Relaxed structures: Pca21 ZrO2(100) on Pbca HfO2(010)

1 cell of ZrO2(100) on 1 of HfO2(010), with [010] along [100]; the film is strained by +2.5% and −0.5% in the plane and −0.3% along its normal. The learned potential PET-MAD placed the film on the substrate, for up to three pairs of terminations. DFT then relaxed up to 6 Å on each side of the interface, with the rest of the substrate held and the rest of the film rigid, and the same atoms of each slab alone.

The strained slab of Pca21 ZrO2(100) alone (28 O and 14 Zr atoms), relaxed in r2SCAN+rVV10:
42
Lattice="5.037 0 0 0 5.2138 0 0 0 32" pbc="T T F"
O 4.906 4.09 7.076
O 2.346 1.632 7.271
Zr 1.045 0.185 8.002
Zr 3.644 2.865 8.166
O 2.553 4.443 8.858
O 4.964 1.507 9.091
O 4.979 4.138 9.656
O 2.587 1.934 9.984
Zr 3.682 0.232 10.588
Zr 1.041 2.869 10.883
O 2.051 4.644 11.477
O 4.719 1.541 11.873
O 4.703 4.157 12.215
O 2.03 2.095 12.665
Zr 1.021 0.235 13.208
Zr 3.713 2.843 13.538
O 2.71 4.707 14.08
O 0.041 1.544 14.587
O 0.041 4.152 14.786
O 2.71 2.1 15.294
Zr 3.713 0.235 15.835
Zr 1.022 2.842 16.166
O 2.028 4.703 16.709
O 4.698 1.542 17.215
O 4.695 4.148 17.413
O 2.03 2.095 17.92
Zr 1.021 0.235 18.463
Zr 3.713 2.843 18.793
O 2.71 4.707 19.335
O 0.028 1.554 19.781
O 0.022 4.155 20.124
O 2.681 2.039 20.523
Zr 3.696 0.266 21.117
Zr 1.054 2.846 21.412
O 2.157 4.537 22.025
O 4.793 1.542 22.341
O 4.805 4.131 22.903
O 2.182 1.843 23.143
Zr 1.089 0.27 23.833
Zr 3.686 2.811 23.993
O 2.385 4.245 24.745
O 4.868 1.503 24.928
